Relaxed surfaces of Nb2S (C2/m)

Miller indices refer to the conventional cell with roughly a = 13.8 Å, b = 3.4 Å, c = 9.2 Å, beta = 92.8°. A slab's termination, or an adsorbate's site, needn't be the most stable one. Unless it was free, the lattice is the bulk crystal's, which may come from another functional.

A (001) slab (8 Nb and 4 S atoms), relaxed in RPBE with the first 6 atoms held:
12
Lattice="3.3872 0 0 -1.6936 6.9492 0 0 0 21.7832" pbc="T T F"
Nb 0 6.016 9.45
Nb 1.694 3.641 9.757
Nb 0 1.412 9.885
Nb 1.694 6.004 11.898
Nb 0 3.775 12.026
Nb 1.694 1.4 12.333
S 1.694 5.203 7.549
Nb 0 3.33 7.664
S 1.694 1.389 7.993
S 0 6.027 13.79
Nb 1.694 4.086 14.119
S 0 2.213 14.234

A (001) slab (8 Nb and 4 S atoms), relaxed in RPBE with the first 6 atoms held:
12
Lattice="3.3872 0 0 -1.6936 6.9492 0 0 0 21.7832" pbc="T T F"
S 1.694 5.203 6.299
Nb 0 3.33 6.414
S 1.694 1.389 6.743
Nb 0 6.016 8.2
Nb 1.694 3.641 8.507
Nb 0 1.412 8.635
Nb 1.693 5.961 10.624
Nb -0.001 3.686 10.812
Nb 1.694 1.256 11.083
S -0.001 5.914 12.522
Nb 1.693 3.978 12.885
S -0.001 2.109 13.001

A (001) slab with H added as an adsorbate (1 H, 16 Nb and 8 S atoms), relaxed in RPBE with the first 12 atoms held:
25
Lattice="6.7745 0 0 -1.6936 6.9492 0 0 0 21.7832" pbc="T T F"
S 1.694 5.203 6.299
S 5.081 5.203 6.299
Nb 0 3.33 6.414
Nb 3.387 3.33 6.414
S 1.694 1.389 6.743
S 5.081 1.389 6.743
Nb 0 6.016 8.2
Nb 3.387 6.016 8.2
Nb 1.694 3.641 8.507
Nb 5.081 3.641 8.507
Nb 0 1.412 8.635
Nb 3.387 1.412 8.635
H 3.389 0.906 10.486
Nb 5.079 5.965 10.647
Nb 1.697 5.939 10.667
Nb -0.006 3.704 10.824
Nb 3.393 3.692 10.837
Nb 1.625 1.269 11.173
Nb 5.155 1.267 11.167
S 3.399 5.933 12.554
S -0.011 5.953 12.554
Nb 1.68 3.997 12.897
Nb 5.094 3.991 12.911
S 0.002 2.116 13.052
S 3.386 2.16 13.099

A (001) slab with H added as an adsorbate (1 H, 16 Nb and 8 S atoms), relaxed in RPBE with the first 12 atoms held:
25
Lattice="6.7745 0 0 -1.6936 6.9492 0 0 0 21.7832" pbc="T T F"
S 1.694 5.203 6.299
S 5.081 5.203 6.299
Nb 0 3.33 6.414
Nb 3.387 3.33 6.414
S 1.694 1.389 6.743
S 5.081 1.389 6.743
Nb 0 6.016 8.2
Nb 3.387 6.016 8.2
Nb 1.694 3.641 8.507
Nb 5.081 3.641 8.507
Nb 0 1.412 8.635
Nb 3.387 1.412 8.635
Nb 1.693 5.946 10.641
Nb 5.08 5.958 10.627
Nb -0.013 3.7 10.806
Nb 3.399 3.703 10.808
Nb 1.695 1.265 11.068
Nb 5.076 1.272 11.096
S -0.003 5.892 12.509
S 3.39 5.883 12.514
Nb 5.093 3.987 12.913
S 0.005 2.108 12.967
S 3.383 2.125 12.969
Nb 1.678 3.988 13.046
H 1.672 4.759 14.694

A (001) slab with OH added as an adsorbate (1 H, 16 Nb, 1 O and 8 S atoms), relaxed in RPBE with the first 12 atoms held:
26
Lattice="6.7745 0 0 -1.6936 6.9492 0 0 0 21.7832" pbc="T T F"
S 1.694 5.203 6.299
S 5.081 5.203 6.299
Nb 0 3.33 6.414
Nb 3.387 3.33 6.414
S 1.694 1.389 6.743
S 5.081 1.389 6.743
Nb 0 6.016 8.2
Nb 3.387 6.016 8.2
Nb 1.694 3.641 8.507
Nb 5.081 3.641 8.507
Nb 0 1.412 8.635
Nb 3.387 1.412 8.635
Nb 1.692 5.964 10.63
Nb 5.081 5.949 10.651
Nb 0.002 3.704 10.815
Nb 3.388 3.699 10.806
Nb 1.682 1.284 11.078
Nb 5.095 1.274 11.073
S 0.008 5.881 12.502
S 3.377 5.931 12.506
Nb 1.755 3.978 12.894
S 3.401 2.082 12.966
S -0.018 2.165 12.986
Nb 4.99 3.996 13.162
O 5.023 4.553 15.046
H 4.608 5.283 15.527

A (001) slab with OH added as an adsorbate (1 H, 16 Nb, 1 O and 8 S atoms), relaxed in RPBE with the first 12 atoms held:
26
Lattice="6.7745 0 0 -1.6936 6.9492 0 0 0 21.7832" pbc="T T F"
S 1.694 5.203 6.299
S 5.081 5.203 6.299
Nb 0 3.33 6.414
Nb 3.387 3.33 6.414
S 1.694 1.389 6.743
S 5.081 1.389 6.743
Nb 0 6.016 8.2
Nb 3.387 6.016 8.2
Nb 1.694 3.641 8.507
Nb 5.081 3.641 8.507
Nb 0 1.412 8.635
Nb 3.387 1.412 8.635
Nb 1.722 5.965 10.683
Nb 5.054 5.978 10.681
Nb -0.006 3.728 10.762
Nb 3.393 3.732 10.769
Nb 1.725 1.336 11.097
Nb 5.047 1.346 11.074
S 0.01 6.108 12.502
S 3.384 5.756 12.598
S -0.021 2.039 12.883
S 3.396 2.353 12.988
Nb 1.426 4.061 13.094
Nb 5.35 4.079 13.097
O 0.005 4.315 14.828
H 0.003 3.617 15.503

A (001) slab with H added as an adsorbate (1 H, 16 Nb and 8 S atoms), relaxed in r2SCAN with the first 12 atoms held:
25
Lattice="6.7332 0 0 -1.6833 6.8818 0 0 0 21.7437" pbc="T T F"
S 1.683 5.198 6.313
S 5.05 5.198 6.313
Nb 0 3.335 6.419
Nb 3.367 3.335 6.419
S 1.684 1.408 6.731
S 5.05 1.408 6.731
Nb 0 5.992 8.197
Nb 3.367 5.992 8.197
Nb 1.683 3.629 8.495
Nb 5.05 3.629 8.495
Nb 0 1.425 8.609
Nb 3.367 1.425 8.609
H 3.371 0.912 10.448
Nb 1.688 5.895 10.644
Nb 5.051 5.922 10.624
Nb -0.004 3.682 10.802
Nb 3.374 3.672 10.814
Nb 1.623 1.263 11.14
Nb 5.12 1.261 11.136
S -0.009 5.891 12.518
S 3.381 5.884 12.523
Nb 1.686 3.963 12.855
Nb 5.052 3.957 12.869
S 0.003 2.098 13.006
S 3.369 2.123 13.046

A (001) slab with H added as an adsorbate (1 H, 16 Nb and 8 S atoms), relaxed in r2SCAN with the first 12 atoms held:
25
Lattice="6.7332 0 0 -1.6833 6.8818 0 0 0 21.7437" pbc="T T F"
S 1.683 5.198 6.313
S 5.05 5.198 6.313
Nb 0 3.335 6.419
Nb 3.367 3.335 6.419
S 1.684 1.408 6.731
S 5.05 1.408 6.731
Nb 0 5.992 8.197
Nb 3.367 5.992 8.197
Nb 1.683 3.629 8.495
Nb 5.05 3.629 8.495
Nb 0 1.425 8.609
Nb 3.367 1.425 8.609
Nb 1.681 5.913 10.62
Nb 5.048 5.925 10.606
Nb -0.015 3.689 10.783
Nb 3.378 3.692 10.784
Nb 1.684 1.27 11.041
Nb 5.044 1.278 11.07
S 3.368 5.847 12.481
S -0.004 5.857 12.476
S 0.004 2.097 12.921
S 3.361 2.113 12.924
Nb 5.061 3.965 12.87
Nb 1.667 3.963 13.001
H 1.665 4.714 14.643

A (001) slab with N added as an adsorbate (1 N, 16 Nb and 8 S atoms), relaxed in r2SCAN with the first 12 atoms held:
25
Lattice="6.7332 0 0 -1.6833 6.8818 0 0 0 21.7437" pbc="T T F"
S 1.683 5.198 6.313
S 5.05 5.198 6.313
Nb 0 3.335 6.419
Nb 3.367 3.335 6.419
S 1.684 1.408 6.731
S 5.05 1.408 6.731
Nb 0 5.992 8.197
Nb 3.367 5.992 8.197
Nb 1.683 3.629 8.495
Nb 5.05 3.629 8.495
Nb 0 1.425 8.609
Nb 3.367 1.425 8.609
Nb 5.076 5.897 10.633
N 3.363 1.385 10.663
Nb 1.677 6.06 10.652
Nb 0.02 3.772 10.794
Nb 3.354 3.601 10.869
Nb 5.295 1.343 11.131
Nb 1.436 1.358 11.133
S 3.387 5.933 12.442
S 0.008 5.792 12.602
S 0.002 2.247 13.038
Nb 1.793 3.97 13.051
Nb 4.956 3.977 13.051
S 3.367 3.214 14.648

A (001) slab (16 Nb and 8 S atoms), relaxed in HSE06+D4 with the first 12 atoms held:
24
Lattice="6.7332 0 0 -1.6833 6.8818 0 0 0 21.7437" pbc="T T F"
S 1.683 5.198 6.313
S 5.05 5.198 6.313
Nb 0 3.335 6.419
Nb 3.367 3.335 6.419
S 1.684 1.408 6.731
S 5.05 1.408 6.731
Nb 0 5.992 8.197
Nb 3.367 5.992 8.197
Nb 1.683 3.629 8.495
Nb 5.05 3.629 8.495
Nb 0 1.425 8.609
Nb 3.367 1.425 8.609
Nb 1.681 5.933 10.572
Nb 5.047 5.933 10.572
Nb -0.003 3.693 10.765
Nb 3.364 3.693 10.765
Nb 1.679 1.256 11.048
Nb 5.046 1.256 11.048
S -0.005 5.883 12.419
S 3.362 5.883 12.419
Nb 1.679 3.964 12.783
Nb 5.045 3.964 12.783
S -0.003 2.11 12.884
S 3.363 2.11 12.884

A (001) slab with H added as an adsorbate (1 H, 16 Nb and 8 S atoms), relaxed in HSE06+D4 with the first 12 atoms held:
25
Lattice="6.7332 0 0 -1.6833 6.8818 0 0 0 21.7437" pbc="T T F"
S 1.683 5.198 6.313
S 5.05 5.198 6.313
Nb 0 3.335 6.419
Nb 3.367 3.335 6.419
S 1.684 1.408 6.731
S 5.05 1.408 6.731
Nb 0 5.992 8.197
Nb 3.367 5.992 8.197
Nb 1.683 3.629 8.495
Nb 5.05 3.629 8.495
Nb 0 1.425 8.609
Nb 3.367 1.425 8.609
H 3.363 0.923 10.425
Nb 1.683 5.914 10.614
Nb 5.047 5.937 10.59
Nb -0.011 3.694 10.768
Nb 3.367 3.692 10.778
Nb 1.627 1.274 11.115
Nb 5.102 1.269 11.108
S -0.017 5.92 12.449
S 3.376 5.905 12.45
Nb 1.669 3.984 12.783
Nb 5.055 3.98 12.794
S -0.001 2.119 12.927
S 3.364 2.15 12.967

A (001) slab with N added as an adsorbate (1 N, 16 Nb and 8 S atoms), relaxed in RPBE with the first 12 atoms held:
25
Lattice="6.7745 0 0 -1.6936 6.9492 0 0 0 21.7832" pbc="T T F"
S 1.694 5.203 6.299
S 5.081 5.203 6.299
Nb 0 3.33 6.414
Nb 3.387 3.33 6.414
S 1.694 1.389 6.743
S 5.081 1.389 6.743
Nb 0 6.016 8.2
Nb 3.387 6.016 8.2
Nb 1.694 3.641 8.507
Nb 5.081 3.641 8.507
Nb 0 1.412 8.635
Nb 3.387 1.412 8.635
Nb 1.738 5.942 10.653
Nb 5.027 5.952 10.653
Nb -0.007 3.721 10.847
Nb 3.397 3.689 10.803
Nb 1.72 1.319 11.019
Nb 5.036 1.308 11.027
S 0.007 6.058 12.4
S 3.376 5.713 12.648
S -0.02 1.898 12.767
S 3.389 2.259 13.05
Nb 1.469 3.976 13.233
Nb 5.313 3.984 13.238
N 0.006 4.105 14.469

A (001) slab (16 Nb and 8 S atoms), relaxed in RPBE with the first 12 atoms held:
24
Lattice="6.7745 0 0 -1.6936 6.9492 0 0 0 21.7832" pbc="T T F"
S 1.694 5.203 6.299
S 5.081 5.203 6.299
Nb 0 3.33 6.414
Nb 3.387 3.33 6.414
S 1.694 1.389 6.743
S 5.081 1.389 6.743
Nb 0 6.016 8.2
Nb 3.387 6.016 8.2
Nb 1.694 3.641 8.507
Nb 5.081 3.641 8.507
Nb 0 1.412 8.635
Nb 3.387 1.412 8.635
Nb 1.696 5.959 10.628
Nb 5.082 5.959 10.629
Nb 0.001 3.687 10.814
Nb 3.389 3.688 10.814
Nb 1.696 1.254 11.088
Nb 5.082 1.255 11.087
S 0.002 5.913 12.528
S 3.389 5.912 12.526
Nb 1.693 3.976 12.886
Nb 5.086 3.976 12.886
S 0.003 2.107 13.002
S 3.39 2.108 13.001

A (001) slab (16 Nb and 8 S atoms), relaxed in r2SCAN:
24
Lattice="3.3666 0 0 -1.6833 6.8818 0 0 0 30.8891" pbc="T T F"
S 1.683 4.531 7.451
Nb 0 2.666 7.692
S 1.683 0.783 8.061
Nb 0 5.4 9.191
Nb 1.683 3.15 9.764
Nb 0 0.88 9.948
Nb 1.684 5.743 11.724
Nb 0 3.52 11.966
Nb 1.683 1.296 12.508
S 0 5.791 13.59
S 0 2.04 14.254
Nb 1.683 3.98 14.29
Nb 0 2.902 16.599
S 1.683 4.842 16.635
S 1.683 1.091 17.3
Nb 0 5.586 18.381
Nb 1.683 3.362 18.923
Nb -0.001 1.139 19.165
Nb 1.684 6.002 20.941
Nb 0 3.732 21.125
Nb 1.684 1.482 21.698
S 0 6.099 22.829
Nb 1.683 4.216 23.197
S 0 2.351 23.438
